Relaxed surfaces of Fe14AlGe (Cmmm)

Miller indices refer to the conventional cell with roughly a = 5.8 Å, b = 8.0 Å, c = 8.0 Å. A slab's termination, or an adsorbate's site, needn't be the most stable one. Unless it was free, the lattice is the bulk crystal's, which may come from another functional.

A (001) slab (2 Al, 28 Fe and 2 Ge atoms, net moment 73.6 μB), relaxed in r2SCAN with the first 16 atoms held:
32
Lattice="4.9942 0 0 -1.4565 4.7771 0 0 0 28.1818" pbc="T T F"
Fe 0.881 1.189 11.063
Fe 3.369 1.204 11.14
Fe 0.169 3.573 11.14
Fe 2.657 3.588 11.063
Ge 0 0 13.107
Fe 2.497 0 13.107
Fe -0.728 2.389 13.107
Al 1.769 2.389 13.107
Fe 3.369 1.204 15.074
Fe 0.169 3.573 15.074
Fe 0.881 1.189 15.152
Fe 2.657 3.588 15.152
Fe 0 0 17.11
Fe 2.497 0 17.11
Fe -0.728 2.389 17.11
Fe 1.769 2.389 17.11
Fe 0.883 1.192 7.138
Fe 3.38 1.196 7.147
Fe 0.158 3.582 7.147
Fe 2.655 3.585 7.138
Fe 0 0 9.09
Fe 2.497 0 9.108
Fe -0.728 2.389 9.108
Fe 1.769 2.389 9.092
Fe 0.878 1.186 19.031
Fe 2.66 3.591 19.031
Fe 3.372 1.201 19.169
Fe 0.165 3.576 19.169
Ge 0 0 21.106
Fe 2.497 0 21.095
Fe -0.728 2.389 21.095
Al 1.769 2.389 21.065

A (111) slab (3 Al, 42 Fe and 3 Ge atoms, net moment 111.1 μB), relaxed in r2SCAN with the first 16 atoms held:
48
Lattice="4.9942 0 0 1.4565 9.3216 0 0 0 24.4397" pbc="T T F"
Fe 0 0 11.19
Fe 2.497 0 11.19
Fe 4.114 2.29 11.172
Fe 1.625 2.365 11.199
Fe 0.728 4.661 11.19
Al 3.225 4.661 11.19
Fe 2.337 7.031 11.208
Fe 4.825 6.957 11.18
Fe 0.881 1.072 13.214
Fe 2.497 3.437 13.241
Ge 4.994 3.437 13.241
Fe 1.625 5.743 13.215
Fe 3.225 8.097 13.241
Fe 5.722 8.097 13.241
Fe 3.369 1.131 13.266
Fe 4.114 5.802 13.268
Al 4.681 7.105 6.782
Fe 4.787 0.059 7.106
Fe 5.615 4.716 7.136
Fe 3.132 4.79 7.11
Fe 2.204 7.124 7.113
Fe 2.267 0.1 7.189
Fe 1.487 2.42 7.152
Fe 4.001 2.438 7.164
Fe 0.714 1.209 9.146
Fe 2.349 3.54 9.096
Fe 3.993 5.908 9.074
Fe 3.035 8.176 9.136
Fe 5.515 8.225 9.115
Fe 3.211 1.214 9.152
Fe 4.838 3.577 9.176
Ge 1.489 5.912 9.179
Al 1.73 2.19 15.299
Fe 4.219 2.185 15.333
Fe 3.338 4.509 15.278
Fe 0.852 4.572 15.316
Fe 2.501 6.894 15.283
Fe 4.999 6.897 15.28
Fe 4.166 9.198 15.304
Fe 1.668 9.261 15.285
Fe 5.913 8.04 17.247
Fe 5.084 3.342 17.276
Fe 2.579 3.405 17.339
Fe 1.708 5.7 17.278
Fe 4.191 5.68 17.267
Fe 3.391 8.054 17.311
Fe 0.931 0.987 17.364
Ge 3.436 1.024 17.612

A (110) slab (3 Al, 42 Fe and 3 Ge atoms, net moment 112.1 μB), relaxed in r2SCAN with the first 16 atoms held:
48
Lattice="4.9942 0 0 0 8.0044 0 0 0 27.2823" pbc="T T F"
Fe 0.881 1.958 11.847
Fe 0.881 6.047 11.847
Fe 3.369 2.035 11.862
Fe 3.369 5.969 11.862
Fe 1.769 0 13.047
Fe 4.266 0 13.047
Al 1.769 4.002 13.047
Fe 4.266 4.002 13.047
Fe 0.169 2.035 14.231
Fe 2.657 1.958 14.246
Fe 0.169 5.969 14.231
Fe 2.657 6.047 14.246
Fe 1.041 0 15.435
Fe 3.538 0 15.435
Fe 1.041 4.002 15.435
Ge 3.538 4.002 15.435
Fe 2.17 1.805 7.152
Fe 4.69 1.931 7.185
Fe 4.69 6.074 7.185
Fe 2.17 6.2 7.152
Al 3.237 4.002 7.979
Fe 0.759 4.002 8.149
Fe 0.74 0 8.317
Fe 3.24 0 8.335
Fe 1.594 2.038 9.464
Fe 4.085 2.008 9.469
Fe 1.594 5.966 9.464
Fe 4.085 5.996 9.469
Ge 0.053 4.002 10.639
Fe 2.548 4.002 10.59
Fe 2.482 0 10.69
Fe 4.977 0 10.68
Fe 4.41 1.96 16.621
Fe 4.41 6.044 16.621
Fe 1.904 2.037 16.651
Fe 1.904 5.967 16.651
Fe 0.314 0 17.812
Fe 2.815 0 17.818
Al 0.338 4.002 17.811
Fe 2.827 4.002 17.815
Fe 3.662 2.051 19.041
Fe 3.662 5.954 19.041
Fe 1.157 1.985 19.096
Fe 1.157 6.02 19.096
Fe 2.194 0 20.096
Fe 4.681 0 20.099
Fe 4.774 4.002 20.203
Ge 2.278 4.002 20.262

A (010) slab (3 Al, 42 Fe and 3 Ge atoms, net moment 111.4 μB), relaxed in r2SCAN with the first 16 atoms held:
48
Lattice="5.9445 0 0 0 8.0044 0 0 0 24.1896" pbc="T T F"
Fe 0 0 11.083
Fe 2.972 0 11.083
Fe 1.493 1.958 11.083
Fe 4.452 1.958 11.083
Al 0 4.002 11.083
Ge 2.972 4.002 11.083
Fe 1.493 6.047 11.083
Fe 4.452 6.047 11.083
Fe 1.486 0 13.09
Fe 4.458 0 13.09
Fe 0 2.035 13.074
Fe 2.972 2.035 13.106
Fe 1.486 4.002 13.09
Fe 4.458 4.002 13.09
Fe 0 5.969 13.074
Fe 2.972 5.969 13.106
Ge 0 4.002 6.945
Al 2.972 4.002 6.998
Fe 0 0 7.13
Fe 2.972 0 7.076
Fe 1.465 1.958 7.121
Fe 4.48 1.958 7.121
Fe 1.465 6.047 7.121
Fe 4.48 6.047 7.121
Fe 1.495 0 9.08
Fe 4.45 0 9.08
Fe 0 2.027 9.098
Fe 2.972 2.029 9.058
Fe 1.481 4.002 9.056
Fe 4.464 4.002 9.056
Fe 0 5.977 9.098
Fe 2.972 5.975 9.058
Fe 0 0 15.08
Fe 2.972 0 15.082
Fe 1.48 1.968 15.088
Fe 4.465 1.968 15.088
Ge 0 4.002 15.129
Fe 1.48 6.037 15.088
Fe 4.465 6.037 15.088
Al 2.972 4.002 15.164
Fe 1.491 0 17.034
Fe 4.454 0 17.034
Fe 0 2.014 17.021
Fe 2.972 2.03 17.004
Fe 0 5.991 17.021
Fe 2.972 5.975 17.004
Fe 1.47 4.002 17.266
Fe 4.474 4.002 17.266
